Relaxed structures: I4/mcm CoSn2(100) on P63/mmc Ru(10-10)

2 cells of CoSn2(100) on 6 of Ru(10-10), with [001] along [1-210]; the film is strained by +1.8% and −0.3% in the plane and −0.2% along its normal. The learned potential PET-MAD placed the film on the substrate, for up to three pairs of terminations. DFT then relaxed up to 6 Å on each side of the interface, with the rest of the substrate held and the rest of the film rigid, and the same atoms of each slab alone.

The interface (16 Co, 60 Ru and 32 Sn atoms), relaxed in r2SCAN+rVV10:
108
Lattice="5.3983 0 0 0 12.8008 0 0 0 38.4" pbc="T T F"
Ru 0.001 3.196 7.615
Ru 2.7 3.196 7.615
Ru 0.001 7.463 7.615
Ru 2.7 7.463 7.615
Ru 0.001 11.73 7.615
Ru 2.7 11.73 7.615
Ru 1.352 1.063 8.277
Ru 4.051 1.063 8.277
Ru 1.352 5.33 8.277
Ru 4.051 5.33 8.277
Ru 1.352 9.597 8.277
Ru 4.051 9.597 8.277
Ru 1.349 3.199 9.801
Ru 4.048 3.199 9.801
Ru 1.349 7.466 9.801
Ru 4.048 7.466 9.801
Ru 1.349 11.732 9.801
Ru 4.048 11.732 9.801
Ru 0 1.065 10.57
Ru 2.699 1.065 10.57
Ru 0 5.331 10.57
Ru 2.699 5.331 10.57
Ru 0 9.598 10.57
Ru 2.699 9.598 10.57
Ru 2.698 3.2 12.155
Ru 5.397 3.2 12.155
Ru 2.698 7.466 12.155
Ru 5.397 7.466 12.155
Ru 2.698 11.733 12.155
Ru 5.397 11.733 12.155
Ru 1.349 1.066 12.912
Ru 4.048 1.066 12.912
Ru 1.351 5.344 12.93
Ru 4.046 5.344 12.93
Ru 1.347 9.588 12.93
Ru 4.05 9.588 12.93
Ru 1.364 3.215 14.482
Ru 4.033 3.215 14.482
Ru 1.334 11.718 14.482
Ru 4.063 11.718 14.482
Ru 1.349 7.466 14.554
Ru 4.048 7.466 14.554
Ru 2.699 1.076 15.233
Ru 5.398 1.057 15.233
Ru -0.001 5.348 15.286
Ru 2.699 5.349 15.315
Ru 2.699 9.585 15.285
Ru 5.398 9.584 15.315
Ru -0.001 3.169 16.644
Ru 2.699 11.764 16.644
Ru 2.699 3.167 16.773
Ru 5.398 11.765 16.773
Ru 2.699 7.481 16.858
Ru 5.398 7.452 16.858
Ru 1.349 1.066 17.557
Ru 4.048 1.066 17.557
Ru 1.33 5.215 17.582
Ru 4.067 5.215 17.582
Ru 1.368 9.718 17.582
Ru 4.029 9.718 17.582
Sn 0 2.867 19.2
Sn 2.699 12.066 19.2
Sn 2.699 6.37 19.507
Sn 0 8.565 19.508
Co 1.381 4.393 20.616
Co 4.017 4.393 20.616
Co 1.317 10.543 20.617
Co 4.081 10.543 20.617
Sn 2.699 2.222 21.227
Sn 0 12.715 21.227
Sn 0 6.404 21.43
Sn 2.699 8.532 21.43
Sn 0 3.169 22.492
Sn 2.699 11.767 22.492
Sn 2.699 5.381 22.599
Sn 0 9.555 22.6
Co 1.349 1.068 23.414
Co 4.048 1.067 23.415
Co 1.35 7.468 23.546
Co 4.048 7.468 23.546
Sn 2.7 3.212 24.589
Sn 0 5.325 24.59
Sn 2.7 9.612 24.589
Sn 0 11.725 24.59
Sn 2.699 0.008 25.632
Sn 0.001 2.128 25.63
Sn 2.699 6.408 25.632
Sn 0.001 8.528 25.63
Co 1.351 4.268 26.664
Co 4.049 4.265 26.665
Co 1.351 10.668 26.664
Co 4.049 10.665 26.665
Sn 2.697 2.212 27.64
Sn 5.397 6.32 27.636
Sn 2.697 8.613 27.64
Sn 5.397 12.72 27.636
Sn 5.394 3.231 28.992
Sn 2.697 5.298 28.993
Sn 5.394 9.632 28.992
Sn 2.697 11.698 28.993
Co 1.343 1.063 29.5
Co 4.047 1.059 29.498
Co 1.343 7.463 29.5
Co 4.047 7.46 29.498
Sn 2.699 2.729 30.854
Sn 5.396 5.792 30.86
Sn 2.699 9.129 30.854
Sn 5.396 12.192 30.86

The strained slab of I4/mcm CoSn2(100) alone (16 Co and 32 Sn atoms), relaxed in r2SCAN+rVV10:
48
Lattice="5.3983 0 0 0 12.8008 0 0 0 25.6" pbc="T T F"
Sn 0 2.603 7.029
Sn 2.7 5.931 7.028
Sn 0 9.004 7.028
Sn 2.7 12.333 7.028
Co 1.348 4.269 8.384
Co 4.051 4.269 8.384
Co 1.349 10.67 8.384
Co 4.05 10.669 8.384
Sn 0 0.031 8.917
Sn 2.7 2.108 8.915
Sn 0.001 6.432 8.916
Sn 2.699 8.508 8.914
Sn 0.001 3.11 10.248
Sn 2.7 5.428 10.246
Sn 0 9.511 10.248
Sn 2.7 11.829 10.247
Co 1.351 1.07 11.216
Co 4.049 1.069 11.216
Co 1.352 7.471 11.214
Co 4.049 7.469 11.217
Sn 2.701 3.215 12.282
Sn 0.002 5.328 12.283
Sn 2.701 9.616 12.282
Sn 0.002 11.729 12.283
Sn 2.7 0.011 13.326
Sn 0.003 2.131 13.324
Sn 2.7 6.412 13.326
Sn 0.003 8.531 13.324
Co 1.352 4.271 14.358
Co 4.051 4.268 14.358
Co 1.352 10.672 14.358
Co 4.051 10.669 14.358
Sn 2.698 2.216 15.334
Sn 0 6.323 15.33
Sn 2.698 8.616 15.334
Sn 0 12.724 15.33
Sn 5.396 3.235 16.685
Sn 2.698 5.301 16.686
Sn 5.396 9.635 16.685
Sn 2.698 11.702 16.686
Co 1.345 1.066 17.193
Co 4.048 1.063 17.192
Co 1.345 7.466 17.193
Co 4.048 7.463 17.192
Sn 2.7 2.732 18.548
Sn 2.7 9.133 18.548
Sn -0.001 5.795 18.553
Sn -0.001 12.196 18.553
